Relaxed surfaces of Ba3Ir (P63/mcm)

Miller indices refer to the conventional cell with roughly a = 7.8 Å, c = 7.7 Å. A slab's termination, or an adsorbate's site, needn't be the most stable one. Unless it was free, the lattice is the bulk crystal's, which may come from another functional.

A (10-10) slab with H added as an adsorbate (12 Ba, 1 H and 4 Ir atoms, net moment 0.5 μB), relaxed in r2SCAN with the first 8 atoms held:
17
Lattice="7.5766 0 0 0 7.7347 0 0 0 26.5809" pbc="T T F"
Ba 1.894 1.185 6.565
Ba 5.682 6.549 6.565
Ir 0 0 8.581
Ir 3.788 0 8.581
Ba 5.682 2.345 8.641
Ba 1.894 5.389 8.641
Ba 1.894 1.187 10.657
Ba 5.682 6.547 10.657
Ba 5.744 2.613 13.419
Ba 1.966 5.102 13.644
Ba 2.003 1.433 15.417
Ba 5.975 6.188 15.518
Ir 7.51 3.586 15.566
Ir 4.034 3.863 15.56
H 1.164 6.658 15.693
Ba 1.972 4.992 17.443
Ba 5.726 2.578 17.628

A (10-10) slab with H added as an adsorbate (12 Ba, 1 H and 4 Ir atoms, net moment 0.7 μB), relaxed in r2SCAN with the first 8 atoms held:
17
Lattice="7.5766 0 0 0 7.7347 0 0 0 26.5809" pbc="T T F"
Ba 1.894 1.185 6.565
Ba 5.682 6.549 6.565
Ir 0 0 8.581
Ir 3.788 0 8.581
Ba 5.682 2.345 8.641
Ba 1.894 5.389 8.641
Ba 1.894 1.187 10.657
Ba 5.682 6.547 10.657
Ba 5.574 2.669 13.449
Ba 1.816 5.086 13.42
Ba 1.761 1.521 15.369
Ir 3.641 3.859 15.508
Ba 5.578 6.19 15.525
Ir 7.434 3.854 15.581
H 0.288 3.058 17.015
Ba 1.812 5.139 17.54
Ba 5.379 2.611 17.573

A (10-10) slab with CO added as an adsorbate (12 Ba, 1 C, 4 Ir and 1 O atoms, net moment 1 μB), relaxed in r2SCAN with the first 8 atoms held:
18
Lattice="7.5766 0 0 0 7.7347 0 0 0 26.5809" pbc="T T F"
Ba 1.894 1.185 6.565
Ba 5.682 6.549 6.565
Ir 0 0 8.581
Ir 3.788 0 8.581
Ba 5.682 2.345 8.641
Ba 1.894 5.389 8.641
Ba 1.894 1.187 10.657
Ba 5.682 6.547 10.657
Ba 5.393 2.524 13.435
Ba 2.024 5.216 13.37
Ba 1.507 1.617 15.324
Ir 3.844 3.848 15.613
Ba 5.47 6.39 15.81
Ir 6.153 3.252 16.554
C 0.004 2.789 17.538
Ba 1.677 5.221 17.452
O 1.078 2.566 18.124
Ba 4.039 2.172 18.383

A (10-10) slab (12 Ba and 4 Ir atoms, net moment 0.7 μB), relaxed in r2SCAN with the first 8 atoms held:
16
Lattice="7.5766 0 0 0 7.7347 0 0 0 26.5809" pbc="T T F"
Ba 1.894 1.185 6.565
Ba 5.682 6.549 6.565
Ir 0 0 8.581
Ir 3.788 0 8.581
Ba 5.682 2.345 8.641
Ba 1.894 5.389 8.641
Ba 1.894 1.187 10.657
Ba 5.682 6.547 10.657
Ba 5.691 2.678 13.422
Ba 1.905 5.055 13.425
Ba 1.904 1.524 15.441
Ba 5.693 6.207 15.438
Ir 0.011 3.865 15.5
Ir 3.801 3.865 15.497
Ba 5.695 2.679 17.517
Ba 1.907 5.053 17.515
